Relaxed structures: Fm-3m Pt(111) on Fm-3m CaO(100)

5 cells of Pt(111) on 3 of CaO(100), with [1-21] along [001]; the film is strained by +3.3% and −0.6% in the plane and −1.7% along its normal. The learned potential PET-MAD placed the film on the substrate, for up to three pairs of terminations. DFT then relaxed up to 6 Å on each side of the interface, with the rest of the substrate held and the rest of the film rigid, and the same atoms of each slab alone.

The interface (Ca24O24Pt30), relaxed in r2SCAN+rVV10:
78
Lattice="3.3892 3.3892 0 -6.7783 3.3892 0 0 0 44.8" pbc="T T F"
Ca -1.694 1.692 7.158
O -3.39 3.386 7.189
O -0.001 3.386 7.189
Ca -5.083 5.081 7.158
Ca -1.694 5.081 7.158
O -3.39 6.775 7.189
O -1.695 1.694 9.534
O 1.694 1.694 9.534
Ca -3.389 3.388 9.524
Ca 0.001 3.388 9.524
O -1.695 5.084 9.534
Ca -3.389 6.777 9.524
O 0 0 11.915
Ca -1.695 1.695 11.915
Ca 1.695 1.695 11.915
O -3.389 3.389 11.915
O 0 3.389 11.915
Ca -1.695 5.084 11.915
Ca 0 0 14.312
O -1.695 1.695 14.312
O 1.695 1.695 14.312
Ca -3.389 3.389 14.312
Ca 0 3.389 14.312
O -1.695 5.084 14.312
O 0 0 16.709
Ca -1.695 1.695 16.709
Ca 1.695 1.695 16.709
O -3.389 3.389 16.709
O 0 3.389 16.709
Ca -1.695 5.084 16.709
Ca 0 0 19.105
O -1.695 1.695 19.105
O 1.695 1.695 19.105
Ca -3.389 3.389 19.105
Ca 0 3.389 19.105
O -1.695 5.084 19.105
Ca -1.7 1.693 21.461
Ca 1.691 1.693 21.502
O -3.412 3.407 21.498
O -0.005 3.388 21.486
Ca -1.699 5.083 21.503
O -3.375 6.758 21.497
O -1.703 1.692 23.672
Ca -0.044 0.035 23.896
Ca -3.362 3.351 23.9
Ca -0.01 3.385 23.909
O -5.065 5.045 23.937
O -1.737 5.111 23.942
Pt -4.775 4.893 26.176
Pt -1.933 5.418 26.186
Pt -0.708 0.773 26.601
Pt -2.653 2.711 26.604
Pt 0.012 3.434 26.715
Pt -3.649 5.761 28.542
Pt -4.41 3.126 28.581
Pt 0.487 1.789 28.789
Pt -1.608 3.875 28.806
Pt -2.228 1.173 28.882
Pt -5.906 3.553 30.896
Pt -3.235 4.28 30.905
Pt -1.091 2.302 31.003
Pt 1.617 2.924 30.955
Pt -0.468 5.013 30.97
Pt -0.656 0.714 33.154
Pt -2.689 2.747 33.154
Pt 0.022 3.425 33.154
Pt -4.723 4.781 33.154
Pt -2.011 5.458 33.154
Pt -2.222 1.181 35.361
Pt 0.49 1.859 35.361
Pt -4.255 3.215 35.361
Pt -1.544 3.892 35.361
Pt -3.577 5.926 35.361
Pt -1.076 2.327 37.609
Pt 1.635 3.005 37.609
Pt -5.821 3.682 37.609
Pt -3.109 4.36 37.609
Pt -0.398 5.038 37.609

The strained slab of Fm-3m Pt(111) alone (Pt30), relaxed in r2SCAN+rVV10:
30
Lattice="3.3892 3.3892 0 -6.7783 3.3892 0 0 0 25.6" pbc="T T F"
Pt -0.746 0.608 7.281
Pt -2.779 2.642 7.281
Pt -0.067 3.318 7.281
Pt -4.813 4.675 7.281
Pt -2.101 5.353 7.281
Pt 0.404 1.761 9.518
Pt -4.34 3.117 9.517
Pt -1.629 3.795 9.517
Pt 1.082 4.473 9.517
Pt -3.663 5.828 9.517
Pt -1.154 2.246 11.712
Pt 1.557 2.923 11.712
Pt -5.899 3.601 11.712
Pt -3.188 4.279 11.712
Pt -0.476 4.957 11.712
Pt -0.68 0.694 13.904
Pt -2.713 2.727 13.904
Pt -0.002 3.405 13.904
Pt -4.747 4.761 13.904
Pt -2.035 5.439 13.904
Pt -2.246 1.161 16.111
Pt 0.465 1.839 16.111
Pt -4.279 3.195 16.111
Pt -1.568 3.873 16.111
Pt -3.602 5.906 16.111
Pt -1.1 2.307 18.359
Pt 1.611 2.985 18.359
Pt -5.845 3.663 18.359
Pt -3.134 4.34 18.359
Pt -0.422 5.018 18.359
